Relaxed structures: P-3m1 PtSe2(0001) on P3121 Se(10-10)

7 cells of PtSe2(0001) on 4 of Se(10-10), with [41-50] along [2-42-3]; the film is strained by +2.0% and +0.9% in the plane and −2.0% along its normal. The learned potential PET-MAD placed the film on the substrate, for up to three pairs of terminations. DFT then relaxed up to 6 Å on each side of the interface, with the rest of the substrate held and the rest of the film rigid, and the same atoms of each slab alone.

The interface (21 Pt and 114 Se atoms), relaxed in r2SCAN+rVV10:
135
Lattice="8.6239 5.0312 0 -8.6239 5.0312 0 0 0 50.4" pbc="T T F"
Se -6.022 4.926 7.005
Se -1.71 4.926 7.005
Se 2.602 4.926 7.005
Se 6.913 4.926 7.005
Se 1.185 1.598 7.784
Se -3.128 6.629 7.784
Se 1.185 6.629 7.784
Se 5.496 6.629 7.784
Se -1.692 3.26 8.7
Se 2.619 3.26 8.7
Se -1.692 8.291 8.7
Se 2.619 8.291 8.7
Se -8.168 5.018 10.884
Se -3.856 5.018 10.884
Se 0.455 5.018 10.884
Se 4.768 5.018 10.884
Se -0.982 1.677 11.729
Se -5.294 6.708 11.729
Se -0.982 6.708 11.729
Se 3.33 6.708 11.729
Se -3.821 3.354 12.58
Se 0.491 3.354 12.58
Se 4.803 3.354 12.58
Se 0.491 8.385 12.58
Se -5.977 5.031 14.613
Se -1.665 5.031 14.613
Se 2.647 5.031 14.613
Se 6.959 5.031 14.613
Se 1.174 1.677 15.463
Se -3.138 6.708 15.463
Se 1.174 6.708 15.463
Se 5.486 6.708 15.463
Se -1.665 3.354 16.314
Se 2.647 3.354 16.314
Se -1.665 8.385 16.314
Se 2.647 8.385 16.314
Se -8.133 5.031 18.347
Se -3.821 5.031 18.347
Se 0.491 5.031 18.347
Se 4.803 5.031 18.347
Se -0.982 1.677 19.198
Se -5.294 6.708 19.198
Se -0.982 6.708 19.198
Se 3.33 6.708 19.198
Se -3.821 3.354 20.048
Se 0.491 3.354 20.048
Se 4.803 3.354 20.048
Se 0.491 8.385 20.048
Se -5.977 5.031 22.081
Se -1.665 5.031 22.081
Se 2.647 5.031 22.081
Se 6.959 5.031 22.081
Se 1.184 1.685 22.933
Se -3.137 6.715 22.927
Se 1.181 6.709 22.952
Se 5.501 6.713 22.953
Se -1.657 3.368 23.794
Se 2.65 3.366 23.789
Se -1.672 8.391 23.787
Se 2.65 8.39 23.79
Se -8.128 5.086 25.792
Se -3.802 5.109 25.809
Se 0.516 5.081 25.916
Se 4.779 5.074 25.886
Se -0.984 1.706 26.686
Se -5.31 6.737 26.701
Se -0.962 6.769 26.736
Se 3.371 6.784 26.772
Se -3.754 3.446 27.502
Se 0.434 8.509 27.543
Se 0.44 3.385 27.587
Se 4.688 3.422 27.606
Se 0.618 1.068 30.413
Se -1.855 3.966 30.438
Se 1.846 4.688 30.426
Se 5.542 5.398 30.415
Se -4.302 6.807 30.433
Se -0.612 7.527 30.464
Se 3.064 8.266 30.454
Pt -1.44 1.802 31.7
Pt 2.255 2.52 31.692
Pt -3.906 4.674 31.731
Pt -0.205 5.391 31.733
Pt 3.488 6.115 31.718
Pt -2.678 8.271 31.71
Pt 1.017 8.989 31.731
Se -3.487 2.519 32.979
Se 0.207 3.229 32.97
Se 3.89 3.959 32.966
Se 7.576 4.692 32.974
Se -5.97 5.413 32.978
Se -2.267 6.122 32.986
Se 1.438 6.837 32.991
Se 0.604 1.105 35.577
Se -5.556 3.261 35.577
Se -1.86 3.98 35.577
Se 1.836 4.698 35.577
Se 5.532 5.417 35.577
Se -4.324 6.855 35.577
Se -0.628 7.573 35.577
Pt -1.453 1.827 36.852
Pt 2.243 2.545 36.852
Pt -3.917 4.702 36.852
Pt -0.221 5.42 36.852
Pt 3.475 6.139 36.852
Pt -2.685 8.295 36.852
Pt 1.011 9.014 36.852
Se -3.508 2.551 38.126
Se 0.188 3.269 38.126
Se 3.884 3.988 38.126
Se 7.58 4.707 38.126
Se -5.972 5.426 38.126
Se -2.276 6.144 38.126
Se 1.42 6.863 38.126
Se 0.585 1.14 40.798
Se -5.575 3.296 40.798
Se -1.879 4.015 40.798
Se 1.817 4.734 40.798
Se 5.513 5.453 40.798
Se -4.343 6.89 40.798
Se -0.647 7.609 40.798
Pt -1.471 1.863 42.057
Pt 2.225 2.582 42.057
Pt -3.935 4.738 42.057
Pt -0.239 5.457 42.057
Pt 3.457 6.176 42.057
Pt -2.703 8.332 42.057
Pt 0.993 9.051 42.057
Se -3.527 2.587 43.334
Se 0.169 3.306 43.334
Se 3.864 4.025 43.334
Se 7.56 4.744 43.334
Se -5.992 5.462 43.334
Se -2.296 6.181 43.334
Se 1.4 6.9 43.334

The strained slab of P-3m1 PtSe2(0001) alone (21 Pt and 42 Se atoms), relaxed in r2SCAN+rVV10:
63
Lattice="8.6239 5.0312 0 -8.6239 5.0312 0 0 0 26.88" pbc="T T F"
Se 0.628 1.094 6.96
Se -5.532 3.25 6.958
Se -1.836 3.968 6.959
Se 1.86 4.686 6.957
Se 5.556 5.406 6.958
Se -4.299 6.844 6.959
Se -0.603 7.562 6.958
Pt -1.429 1.818 8.235
Pt 2.268 2.536 8.235
Pt -3.893 4.693 8.234
Pt -0.197 5.411 8.234
Pt 3.499 6.13 8.234
Pt -2.66 8.287 8.235
Pt 1.035 9.005 8.236
Se -3.486 2.541 9.494
Se 0.21 3.259 9.494
Se 3.906 3.978 9.494
Se 7.602 4.698 9.495
Se -5.95 5.416 9.495
Se -2.254 6.135 9.493
Se 1.442 6.853 9.493
Se 0.608 1.129 12.165
Se -5.552 3.285 12.165
Se -1.856 4.004 12.165
Se 1.84 4.722 12.165
Se 5.536 5.441 12.165
Se -4.32 6.879 12.165
Se -0.624 7.597 12.165
Pt -1.45 1.851 13.441
Pt 2.246 2.57 13.441
Pt -3.913 4.726 13.441
Pt -0.218 5.444 13.441
Pt 3.478 6.163 13.441
Pt -2.682 8.319 13.441
Pt 1.014 9.038 13.441
Se -3.505 2.575 14.714
Se 0.191 3.294 14.714
Se 3.887 4.012 14.714
Se 7.583 4.731 14.714
Se -5.969 5.45 14.714
Se -2.273 6.169 14.714
Se 1.423 6.887 14.714
Se 0.589 1.164 17.387
Se -5.571 3.32 17.387
Se -1.875 4.039 17.387
Se 1.821 4.758 17.387
Se 5.517 5.477 17.387
Se -4.339 6.914 17.387
Se -0.643 7.633 17.387
Pt -1.467 1.887 18.646
Pt 2.229 2.606 18.646
Pt -3.931 4.762 18.646
Pt -0.235 5.481 18.646
Pt 3.461 6.2 18.646
Pt -2.699 8.356 18.646
Pt 0.997 9.075 18.646
Se -3.524 2.612 19.922
Se 0.172 3.33 19.922
Se 3.868 4.049 19.922
Se 7.564 4.768 19.922
Se -5.988 5.487 19.922
Se -2.292 6.205 19.922
Se 1.404 6.924 19.922
